Relaxed structures: Bi2Te2S on MoTeS

In the stack, the two sheets are strained by up to about 3% to share a cell.

The stack (Bi8Mo7S11Te15), relaxed in r2SCAN+rVV10:
41
Lattice="8.6812 0 0 -4.3406 7.5181 0 0 0 27.9061" pbc="T T F"
Te 3.718 0.714 6.975
Te 0.623 1.793 6.969
Te 6.203 2.867 6.973
Te 3.1 3.939 6.975
Te -0.001 5.014 6.977
Te -3.097 6.081 6.971
Te 2.476 7.16 6.967
Mo 5.579 1.079 8.891
Mo 2.483 2.148 8.895
Mo -0.617 3.223 8.895
Mo 4.96 4.295 8.897
Mo 1.858 5.37 8.896
Mo -1.241 6.444 8.901
Mo 4.341 7.516 8.881
S 3.722 0.719 10.396
S 0.622 1.78 10.374
S 6.207 2.865 10.389
S 3.099 3.939 10.396
S 0.001 5.012 10.403
S -3.111 6.086 10.386
S 2.481 7.169 10.368
Te 0.303 2.69 13.92
Te 4.644 2.675 13.907
Te -1.847 6.439 13.911
Te 2.48 6.417 13.925
Bi 0.312 0.169 15.662
Bi 4.645 0.17 15.66
Bi -1.86 3.93 15.659
Bi 2.481 3.93 15.665
S 2.481 1.412 17.386
S 6.829 1.423 17.385
S 0.307 5.18 17.387
S 4.647 5.187 17.386
Bi 0.307 2.676 19.096
Bi 4.651 2.676 19.099
Bi -1.86 6.437 19.095
Bi 2.482 6.435 19.096
Te 0.309 0.17 20.838
Te 4.65 0.171 20.837
Te -1.86 3.927 20.837
Te 2.482 3.929 20.837
